Relaxed structures: Si0.09375Ge0.90625/Si0.125Ge0.875 on Si(001)

Each layer is strained to the substrate's lattice, and an alloy is one quasirandom cell.

A superlattice of the two layers (Ge83Si13), relaxed in r2SCAN:
96
Lattice="7.682 0 0 0 7.682 0 0 0 34.589" pbc="T T T"
Ge 3.818 0.032 0.731
Ge 0.001 3.839 0.715
Ge 3.838 3.807 0.678
Si 0.021 0.003 0.752
Si 1.9 0.005 2.134
Ge 1.928 3.837 2.148
Ge 5.784 0.03 2.157
Ge 5.752 3.808 2.16
Ge 1.917 1.891 3.571
Si 5.764 1.918 3.591
Ge 1.924 5.792 3.563
Ge 5.756 5.76 3.583
Ge 3.863 1.914 5.007
Ge 7.659 1.919 5.011
Ge 0.004 5.763 5.025
Ge 3.836 5.768 5.033
Ge 3.844 0.005 6.481
Ge 7.679 0.002 6.476
Ge 0.001 3.838 6.472
Ge 3.84 3.835 6.476
Ge 1.92 0.004 7.928
Ge 5.762 0 7.931
Ge 1.916 3.837 7.932
Ge 5.767 3.841 7.936
Ge 1.917 1.918 9.387
Ge 5.767 1.914 9.39
Ge 1.917 5.763 9.386
Ge 5.767 5.768 9.389
Ge 3.84 1.919 10.834
Ge 3.844 5.762 10.838
Ge 0.003 1.891 10.853
Ge 7.681 5.791 10.856
Si 0.021 0.003 12.288
Ge 3.821 0.002 12.296
Ge 3.85 3.839 12.291
Ge 7.674 3.838 12.275
Si 1.893 0 13.68
Ge 5.793 0.025 13.707
Ge 1.912 3.843 13.72
Ge 5.772 3.815 13.759
Ge 1.909 1.881 15.122
Ge 1.906 5.803 15.128
Si 5.774 1.9 15.158
Ge 5.776 5.78 15.165
Ge 3.858 1.9 16.55
Ge 7.665 1.881 16.588
Ge 0.011 5.803 16.629
Ge 3.83 5.781 16.578
Ge 3.816 0.007 18.047
Ge 0.004 3.828 18.019
Ge 3.837 3.835 17.994
Si 0.022 0.015 18.057
Si 1.899 0.015 19.449
Ge 5.784 0.007 19.455
Ge 1.928 3.829 19.463
Ge 5.754 3.835 19.458
Ge 1.945 1.891 20.905
Ge 5.734 1.92 20.924
Ge 1.915 5.793 20.869
Ge 5.765 5.762 20.9
Ge 0.003 1.919 22.343
Si 3.836 1.914 22.34
Ge 0.007 5.763 22.349
Ge 3.833 5.768 22.335
Ge 0 0.006 23.8
Ge 3.84 0.027 23.769
Ge 0.004 3.836 23.797
Ge 3.835 3.815 23.764
Ge 1.93 0.009 25.239
Ge 5.752 0.009 25.237
Ge 1.925 3.832 25.243
Ge 5.756 3.833 25.241
Ge 1.945 1.919 26.71
Ge 5.738 1.914 26.714
Ge 1.921 5.763 26.68
Ge 5.761 5.768 26.684
Ge 0.004 1.892 28.149
Si 3.838 1.919 28.13
Ge 0.003 5.792 28.149
Ge 3.839 5.761 28.13
Si 0.025 0.005 29.585
Ge 3.812 0.027 29.558
Ge 3.843 3.812 29.554
Ge 7.68 3.838 29.572
Si 1.902 0.007 30.975
Ge 5.78 0.01 30.971
Ge 1.922 3.835 31.014
Ge 5.759 3.831 31.023
Ge 1.936 1.88 32.434
Ge 1.916 5.802 32.413
Ge 5.765 5.78 32.436
Ge 5.744 1.9 32.47
Ge 0.01 1.881 33.898
Si 3.829 1.899 33.862
Ge 0.003 5.802 33.896
Ge 3.837 5.78 33.872
